Relaxed surfaces of SnSr2O4 (Pbam)

Miller indices refer to the conventional cell with roughly a = 6.0 Å, b = 10.0 Å, c = 3.4 Å. A slab's termination, or an adsorbate's site, needn't be the most stable one. Unless it was free, the lattice is the bulk crystal's, which may come from another functional.

A (111) slab (24 O, 6 Sn and 12 Sr atoms), relaxed in RPBE:
42
Lattice="7.0925 0 0 1.6793 10.7448 0 0 0 23.1165" pbc="T T F"
O 7.34 2.223 7.733
Sr 1.373 7.515 7.989
Sr 4.925 1.809 8.175
O 3.153 3.435 8.31
O 6.098 7.137 8.424
O 7.479 9.636 8.358
O 3.141 0.134 8.773
Sn 1.174 3.566 8.875
Sr 4.282 5.504 8.992
Sn 5.564 9.03 8.964
Sr 0.685 0.164 9.141
O 3.491 8.256 9.308
O 1.643 5.529 9.39
O 6.22 4.046 9.791
O 5.721 1.179 10.527
O 1.383 2.553 10.71
Sr 6.844 6.364 10.935
O 5.754 8.875 11.045
Sr 3.294 1.016 11.201
O 4.384 6.254 11.453
Sn 6.441 2.834 11.558
Sn 3.734 8.207 11.558
O 3.083 10.159 11.663
Sr 2.495 4.653 11.916
O 1.714 7.538 12.072
Sr 7.716 10.049 12.182
O 4.406 3.115 12.406
O 7.16 4.49 12.59
O 6.661 1.623 13.325
O 4.145 0.139 13.726
O 3.977 8.157 13.808
Sr 5.103 5.505 13.976
Sr 1.507 0.165 14.124
Sn 4.614 2.102 14.241
Sn 1.904 7.383 14.153
O 2.647 5.535 14.343
O 8.462 9.276 14.693
O 2.636 2.233 14.806
O 7.082 6.778 14.758
Sr 0.863 3.859 14.942
Sr 6.094 8.898 15.127
O 5.541 3.445 15.384

A (111) slab with H added as an adsorbate (1 H, 24 O, 6 Sn and 12 Sr atoms), relaxed in RPBE with the first 24 atoms held:
43
Lattice="7.0925 0 0 1.6793 10.7448 0 0 0 23.1165" pbc="T T F"
O 7.34 2.223 6.483
Sr 1.373 7.515 6.739
Sr 4.925 1.809 6.925
O 3.153 3.435 7.06
O 7.479 9.636 7.108
O 6.098 7.137 7.174
O 3.141 0.134 7.523
Sn 1.174 3.566 7.625
Sr 4.282 5.504 7.742
Sn 5.564 9.03 7.714
Sr 0.685 0.164 7.891
O 1.643 5.529 8.14
O 3.491 8.256 8.058
O 6.22 4.046 8.541
O 5.721 1.179 9.277
O 1.383 2.553 9.46
Sr 6.844 6.364 9.685
O 5.754 8.875 9.795
Sr 3.294 1.016 9.951
O 4.384 6.254 10.203
Sn 6.441 2.834 10.308
Sn 3.734 8.207 10.308
O 3.083 10.159 10.413
Sr 2.495 4.653 10.666
O 1.719 7.517 10.813
Sr 7.716 10.023 10.902
O 4.422 3.11 11.268
O 7.158 4.497 11.358
O 6.698 1.688 12.141
O 4.048 0.065 12.302
O 3.97 8.128 12.561
Sr 5.099 5.59 12.65
Sr 1.503 0.161 12.894
Sn 1.901 7.391 12.897
Sn 4.623 1.952 13.053
O 2.654 5.528 13.097
O 8.446 9.297 13.39
O 7.08 6.802 13.495
O 2.659 2.223 13.699
Sr 0.926 3.897 13.688
Sr 6.1 8.951 13.866
O 5.583 3.685 14.359
H 5.015 3.666 15.145

A (111) slab with H added as an adsorbate (1 H, 24 O, 6 Sn and 12 Sr atoms), relaxed in RPBE with the first 24 atoms held:
43
Lattice="7.0925 0 0 1.6793 10.7448 0 0 0 23.1165" pbc="T T F"
O 7.34 2.223 6.483
Sr 1.373 7.515 6.739
Sr 4.925 1.809 6.925
O 3.153 3.435 7.06
O 7.479 9.636 7.108
O 6.098 7.137 7.174
O 3.141 0.134 7.523
Sn 1.174 3.566 7.625
Sr 4.282 5.504 7.742
Sn 5.564 9.03 7.714
Sr 0.685 0.164 7.891
O 1.643 5.529 8.14
O 3.491 8.256 8.058
O 6.22 4.046 8.541
O 5.721 1.179 9.277
O 1.383 2.553 9.46
Sr 6.844 6.364 9.685
O 5.754 8.875 9.795
Sr 3.294 1.016 9.951
O 4.384 6.254 10.203
Sn 6.441 2.834 10.308
Sn 3.734 8.207 10.308
O 3.083 10.159 10.413
Sr 2.495 4.653 10.666
Sr 7.71 10.011 10.937
O 1.754 7.516 10.952
O 4.396 3.098 11.191
O 7.126 4.512 11.376
O 6.689 1.624 12.073
O 4.133 0.117 12.444
O 4.127 8.174 12.55
Sr 5.052 5.392 12.81
Sr 1.496 0.154 12.866
Sn 4.608 2.046 13.004
Sn 2.193 7.436 13.046
O 2.598 5.429 13.071
O 8.363 9.268 13.401
O 2.641 2.151 13.62
Sr 0.855 3.729 13.692
Sr 6.085 8.971 13.985
O 5.538 3.355 14.171
O 6.638 6.591 14.319
H 6.852 6.36 15.237

A (101) slab (24 O, 6 Sn and 12 Sr atoms), relaxed in RPBE:
42
Lattice="7.0925 0 0 0 10.3131 0 0 0 24.6511" pbc="T T F"
O 0.257 3.478 8.114
Sr 4.086 6.799 8.399
O 3.149 4.686 8.505
Sr 4.953 3.083 8.602
Sn 1.133 5.107 8.849
O 1.672 7.092 8.787
O 5.808 0.403 9.536
O 6.183 5.882 9.465
O 3.137 1.714 9.611
Sr 6.964 8.45 9.855
Sr 0.694 1.809 9.999
O 4.392 8.349 10.324
Sn 3.926 0.032 10.352
O 1.304 4.723 10.906
O 5.717 3.307 11.035
O 1.869 9.744 11.009
Sn 6.393 5.211 11.54
Sr 2.441 7.136 11.498
Sr 3.26 3.347 11.623
O 7.074 7.114 12.056
O 4.343 5.666 12.282
O 4.152 0.509 12.369
O 1.421 1.958 12.596
Sr 5.235 8.503 13.028
Sn 2.102 0.054 13.111
Sr 6.054 1.979 13.153
O 6.626 4.588 13.642
O 2.778 8.464 13.616
O 0.098 9.88 13.746
O 4.103 3.192 14.328
Sn 4.569 5.188 14.299
Sr 0.708 6.965 14.652
Sr 1.531 3.293 14.796
O 5.358 6.871 15.04
O 2.687 5.56 15.115
O 2.312 0.725 15.186
Sn 0.27 10.263 15.802
O 6.823 1.935 15.864
Sr 3.542 8.239 16.05
O 5.346 9.843 16.146
Sr 4.409 1.643 16.252
O 1.145 8.635 16.537

A (101) slab with H added as an adsorbate (1 H, 24 O, 6 Sn and 12 Sr atoms), relaxed in RPBE with the first 27 atoms held:
43
Lattice="7.0925 0 0 0 10.3131 0 0 0 24.6511" pbc="T T F"
O 0.257 3.478 6.864
Sr 4.086 6.799 7.149
O 3.149 4.686 7.255
Sr 4.953 3.083 7.352
O 1.672 7.092 7.537
Sn 1.133 5.107 7.599
O 6.183 5.882 8.215
O 5.808 0.403 8.286
O 3.137 1.714 8.361
Sr 6.964 8.45 8.605
Sr 0.694 1.809 8.749
Sn 3.926 0.032 9.102
O 4.392 8.349 9.074
O 1.304 4.723 9.656
O 5.717 3.307 9.785
O 1.869 9.744 9.759
Sr 2.441 7.136 10.248
Sn 6.393 5.211 10.29
Sr 3.26 3.347 10.373
O 7.074 7.114 10.806
O 4.343 5.666 11.032
O 4.152 0.509 11.119
O 1.421 1.958 11.346
Sr 5.235 8.503 11.778
Sn 2.102 0.054 11.861
Sr 6.054 1.979 11.903
O 2.778 8.464 12.366
O 6.641 4.624 12.381
O 0.117 9.844 12.618
O 4.071 3.206 13.039
Sn 4.575 5.19 13.045
Sr 0.718 6.942 13.305
Sr 1.527 3.338 13.526
O 2.701 5.591 13.848
O 5.378 6.883 13.792
O 2.351 0.667 13.972
O 6.711 2.078 14.433
Sn 0.27 0.107 14.663
Sr 3.605 8.231 14.8
Sr 4.399 1.692 15.034
O 5.372 9.86 15.101
O 1.182 8.352 15.45
H 0.571 8.156 16.177

A (101) slab with H added as an adsorbate (1 H, 24 O, 6 Sn and 12 Sr atoms), relaxed in RPBE with the first 27 atoms held:
43
Lattice="7.0925 0 0 0 10.3131 0 0 0 24.6511" pbc="T T F"
O 0.257 3.478 6.864
Sr 4.086 6.799 7.149
O 3.149 4.686 7.255
Sr 4.953 3.083 7.352
O 1.672 7.092 7.537
Sn 1.133 5.107 7.599
O 6.183 5.882 8.215
O 5.808 0.403 8.286
O 3.137 1.714 8.361
Sr 6.964 8.45 8.605
Sr 0.694 1.809 8.749
Sn 3.926 0.032 9.102
O 4.392 8.349 9.074
O 1.304 4.723 9.656
O 5.717 3.307 9.785
O 1.869 9.744 9.759
Sr 2.441 7.136 10.248
Sn 6.393 5.211 10.29
Sr 3.26 3.347 10.373
O 7.074 7.114 10.806
O 4.343 5.666 11.032
O 4.152 0.509 11.119
O 1.421 1.958 11.346
Sr 5.235 8.503 11.778
Sn 2.102 0.054 11.861
Sr 6.054 1.979 11.903
O 2.778 8.464 12.366
O 6.728 4.613 12.382
O 0.097 9.872 12.552
O 4.023 3.216 12.982
Sn 4.79 5.156 13.084
Sr 1.526 3.282 13.546
Sr 0.657 7.112 13.488
O 5.297 7.014 13.771
O 2.336 0.737 13.964
O 2.351 5.561 14.445
O 6.805 2.007 14.529
Sn 0.265 0.028 14.596
Sr 3.54 8.469 14.834
Sr 4.428 1.788 15.038
O 5.363 9.979 15.056
O 1.139 8.715 15.338
H 2.677 5.452 15.354

A (101) slab with H added as an adsorbate (1 H, 24 O, 6 Sn and 12 Sr atoms, net moment 1 μB), relaxed in RPBE with the first 27 atoms held:
43
Lattice="7.0925 0 0 0 10.3131 0 0 0 24.6511" pbc="T T F"
O 0.257 3.478 6.864
Sr 4.086 6.799 7.149
O 3.149 4.686 7.255
Sr 4.953 3.083 7.352
O 1.672 7.092 7.537
Sn 1.133 5.107 7.599
O 6.183 5.882 8.215
O 5.808 0.403 8.286
O 3.137 1.714 8.361
Sr 6.964 8.45 8.605
Sr 0.694 1.809 8.749
Sn 3.926 0.032 9.102
O 4.392 8.349 9.074
O 1.304 4.723 9.656
O 5.717 3.307 9.785
O 1.869 9.744 9.759
Sr 2.441 7.136 10.248
Sn 6.393 5.211 10.29
Sr 3.26 3.347 10.373
O 7.074 7.114 10.806
O 4.343 5.666 11.032
O 4.152 0.509 11.119
O 1.421 1.958 11.346
Sr 5.235 8.503 11.778
Sn 2.102 0.054 11.861
Sr 6.054 1.979 11.903
O 2.778 8.464 12.366
O 6.736 4.612 12.371
O 0.092 9.875 12.554
O 4.003 3.195 12.961
Sn 4.82 5.151 13.091
Sr 0.651 7.111 13.498
Sr 1.513 3.312 13.586
O 5.302 7.051 13.762
O 2.323 0.734 13.973
O 6.791 2.008 14.527
Sn 0.254 0.03 14.596
O 2.017 5.479 14.788
Sr 3.546 8.456 14.854
Sr 4.404 1.799 15.016
O 5.351 9.991 15.074
O 1.133 8.728 15.351
H 1.837 5.599 15.735
